Relaxed structures: P-6m2 WN(0001) on P4/mmm TaRu(110)

12 cells of WN(0001) on 6 of TaRu(110), with [2-1-10] along [1-10]; the film is strained by +2.8% and +0.8% in the plane and −1.2% along its normal. The learned potential PET-MAD placed the film on the substrate, for up to three pairs of terminations. DFT then relaxed up to 6 Å on each side of the interface, with the rest of the substrate held and the rest of the film rigid, and the same atoms of each slab alone.

The interface (48 N, 36 Ru, 36 Ta and 48 W atoms), relaxed in r2SCAN+rVV10:
168
Lattice="0 8.6036 0 -10.1344 0 0 0 0 36" pbc="T T F"
Ta -10.127 2.152 6.56
Ta -6.749 2.152 6.56
Ta -3.371 2.152 6.56
Ta -10.127 6.454 6.56
Ta -6.749 6.454 6.56
Ta -3.371 6.454 6.56
Ru -8.435 4.301 6.757
Ru -5.057 4.301 6.757
Ru -1.679 4.301 6.757
Ru -8.435 8.603 6.757
Ru -5.057 8.603 6.757
Ru -1.679 8.603 6.757
Ta -6.756 0 8.723
Ta -3.378 0 8.723
Ta 0 0 8.723
Ta -6.756 4.301 8.723
Ta -3.378 4.301 8.723
Ta 0 4.301 8.723
Ru -8.452 2.15 8.841
Ru -5.074 2.15 8.841
Ru -1.696 2.15 8.841
Ru -8.452 6.452 8.841
Ru -5.074 6.452 8.841
Ru -1.696 6.452 8.841
Ta -6.756 2.15 10.947
Ta -3.378 2.15 10.947
Ta 0 2.15 10.947
Ta -6.756 6.452 10.947
Ta -3.378 6.452 10.947
Ta 0 6.452 10.947
Ru -8.446 0.001 10.954
Ru -5.068 0.001 10.954
Ru -1.689 0.001 10.954
Ru -8.446 4.303 10.954
Ru -5.068 4.303 10.954
Ru -1.689 4.303 10.954
Ta -6.757 0.159 13.135
Ru -8.693 2.146 13.09
Ru -4.87 2.148 13.113
Ru -1.688 2.142 13.091
Ta -3.378 4.305 13.092
Ta -0.038 4.461 13.128
Ru -5.108 6.445 13.114
Ru -1.919 6.438 13.119
Ru -8.222 6.451 13.085
Ta -3.416 8.587 13.083
Ta -6.775 4.126 13.196
Ta -0.016 8.416 13.18
Ru -1.91 8.546 15.224
Ru -5.088 0.002 15.294
Ta -0.025 2.015 15.263
Ta -3.345 2.133 15.286
Ta -6.774 2.278 15.273
Ru -8.7 4.284 15.274
Ru -4.875 4.27 15.296
Ru -1.725 4.285 15.268
Ta -6.78 6.306 15.276
Ta -3.489 6.436 15.345
Ta -0.011 6.548 15.296
Ru -8.273 8.573 15.28
Ru -1.67 2.035 17.293
Ta -6.8 0.435 17.445
Ta -6.832 4.007 17.425
Ru -1.957 6.487 17.421
Ta -10.099 8.301 17.45
Ru -8.825 2.206 17.47
Ru -4.815 2.199 17.514
Ta -0.045 4.641 17.494
Ru -5.264 6.428 17.45
Ru -8.062 6.51 17.54
Ta -3.444 8.597 17.522
Ta -3.231 4.282 17.567
W -6.809 2.284 19.693
W -1.882 2.411 19.702
W -9.457 6.59 19.727
W -4.277 6.644 19.737
W -9.373 0.951 19.764
W -9.351 3.685 19.839
W -4.453 3.769 19.848
W -6.89 5.225 19.793
W -6.891 7.948 19.815
W -1.827 8.102 19.766
W -4.391 0.854 19.88
W -1.821 5.204 19.858
N -7.759 0.863 21.244
N -2.697 0.911 21.239
N -0.206 2.312 21.215
N -5.222 8.01 21.248
N -0.156 8.051 21.245
N -5.259 2.309 21.309
N -7.727 3.74 21.269
N -2.725 3.767 21.259
N -5.223 5.225 21.279
N -0.144 5.172 21.262
N -7.84 6.59 21.276
N -2.655 6.646 21.263
W -9.444 0.878 22.601
W -4.373 0.872 22.638
W -6.927 2.298 22.603
W -1.861 2.321 22.595
W -9.435 3.734 22.628
W -4.391 3.761 22.641
W -6.911 5.179 22.616
W -1.844 5.186 22.631
W -9.467 6.618 22.612
W -4.354 6.62 22.606
W -6.928 8.034 22.612
W -1.833 8.065 22.617
N -7.776 0.87 24.04
N -2.697 0.886 24.04
N -5.241 2.311 24.049
N -0.169 2.31 24.039
N -2.7 3.744 24.04
N -7.773 3.75 24.047
N -0.173 5.177 24.043
N -7.773 6.612 24.044
N -2.695 6.616 24.048
N -5.239 8.045 24.044
N -0.172 8.056 24.042
N -5.24 5.187 24.055
W -9.435 0.878 25.453
W -4.368 0.878 25.453
W -6.901 2.312 25.453
W -1.834 2.312 25.453
W -9.435 3.746 25.453
W -4.368 3.746 25.453
W -6.901 5.18 25.453
W -1.834 5.18 25.453
W -9.435 6.614 25.453
W -4.368 6.614 25.453
W -6.901 8.048 25.453
W -1.834 8.048 25.453
N -7.756 0.878 26.795
N -2.688 0.878 26.795
N -5.222 2.312 26.795
N -0.155 2.312 26.795
N -7.756 3.745 26.795
N -2.688 3.745 26.795
N -5.222 5.179 26.795
N -0.155 5.179 26.795
N -7.756 6.613 26.795
N -2.688 6.613 26.795
N -5.222 8.047 26.795
N -0.155 8.047 26.795
W -9.46 0.879 28.346
W -4.393 0.879 28.346
W -6.927 2.313 28.346
W -1.86 2.313 28.346
W -9.46 3.747 28.346
W -4.393 3.747 28.346
W -6.927 5.181 28.346
W -1.86 5.181 28.346
W -9.46 6.615 28.346
W -4.393 6.615 28.346
W -6.927 8.049 28.346
W -1.86 8.049 28.346
N -7.791 0.882 29.449
N -2.724 0.882 29.449
N -5.258 2.316 29.449
N -0.19 2.316 29.449
N -7.791 3.75 29.449
N -2.724 3.75 29.449
N -5.258 5.184 29.449
N -0.19 5.184 29.449
N -7.791 6.618 29.449
N -2.724 6.618 29.449
N -5.258 8.052 29.449
N -0.19 8.052 29.449

The strained slab of P-6m2 WN(0001) alone (48 N and 48 W atoms), relaxed in r2SCAN+rVV10:
96
Lattice="0 8.6036 0 -10.1344 0 0 0 0 23.04" pbc="T T F"
W -9.536 0.864 6.718
W -4.469 0.864 6.718
W -7.003 2.298 6.718
W -1.935 2.297 6.718
W -9.536 3.732 6.718
W -4.469 3.732 6.718
W -7.003 5.165 6.718
W -1.935 5.165 6.718
W -9.536 6.6 6.718
W -4.469 6.6 6.718
W -7.003 8.033 6.718
W -1.935 8.033 6.718
N -7.885 0.864 8.112
N -2.817 0.864 8.113
N -5.351 2.298 8.113
N -0.284 2.298 8.113
N -7.885 3.732 8.113
N -2.817 3.732 8.112
N -5.351 5.166 8.113
N -0.284 5.166 8.113
N -7.885 6.6 8.113
N -2.817 6.6 8.113
N -5.351 8.034 8.113
N -0.284 8.034 8.113
W -9.551 0.864 9.484
W -4.484 0.864 9.484
W -7.017 2.298 9.484
W -1.95 2.298 9.484
W -9.551 3.732 9.484
W -4.484 3.732 9.484
W -7.017 5.166 9.484
W -1.95 5.166 9.484
W -9.551 6.6 9.484
W -4.484 6.6 9.484
W -7.017 8.034 9.484
W -1.95 8.034 9.484
N -7.872 0.864 10.931
N -2.804 0.864 10.931
N -5.338 2.298 10.931
N -0.271 2.298 10.931
N -7.871 3.732 10.931
N -2.804 3.732 10.931
N -5.338 5.166 10.931
N -0.271 5.166 10.931
N -7.871 6.6 10.931
N -2.804 6.6 10.931
N -5.338 8.034 10.931
N -0.271 8.034 10.931
W -9.533 0.864 12.332
W -4.466 0.864 12.332
W -7 2.298 12.332
W -1.933 2.298 12.332
W -9.533 3.732 12.332
W -4.466 3.732 12.332
W -7 5.166 12.332
W -1.933 5.166 12.332
W -9.533 6.6 12.332
W -4.466 6.6 12.332
W -7 8.034 12.332
W -1.933 8.034 12.332
N -7.854 0.864 13.675
N -2.787 0.864 13.675
N -5.32 2.297 13.675
N -0.253 2.297 13.675
N -7.854 3.731 13.675
N -2.787 3.731 13.675
N -5.32 5.165 13.675
N -0.253 5.165 13.675
N -7.854 6.599 13.675
N -2.787 6.599 13.675
N -5.32 8.033 13.675
N -0.253 8.033 13.675
W -9.559 0.865 15.226
W -4.492 0.865 15.226
W -7.025 2.299 15.226
W -1.958 2.299 15.226
W -9.559 3.733 15.226
W -4.492 3.733 15.226
W -7.025 5.167 15.226
W -1.958 5.167 15.226
W -9.559 6.601 15.226
W -4.492 6.601 15.226
W -7.025 8.034 15.226
W -1.958 8.034 15.226
N -7.889 0.868 16.329
N -2.822 0.868 16.329
N -5.356 2.302 16.329
N -0.289 2.302 16.329
N -7.889 3.736 16.329
N -2.822 3.736 16.329
N -5.356 5.17 16.329
N -0.289 5.17 16.329
N -7.889 6.604 16.329
N -2.822 6.604 16.329
N -5.356 8.037 16.329
N -0.289 8.037 16.329
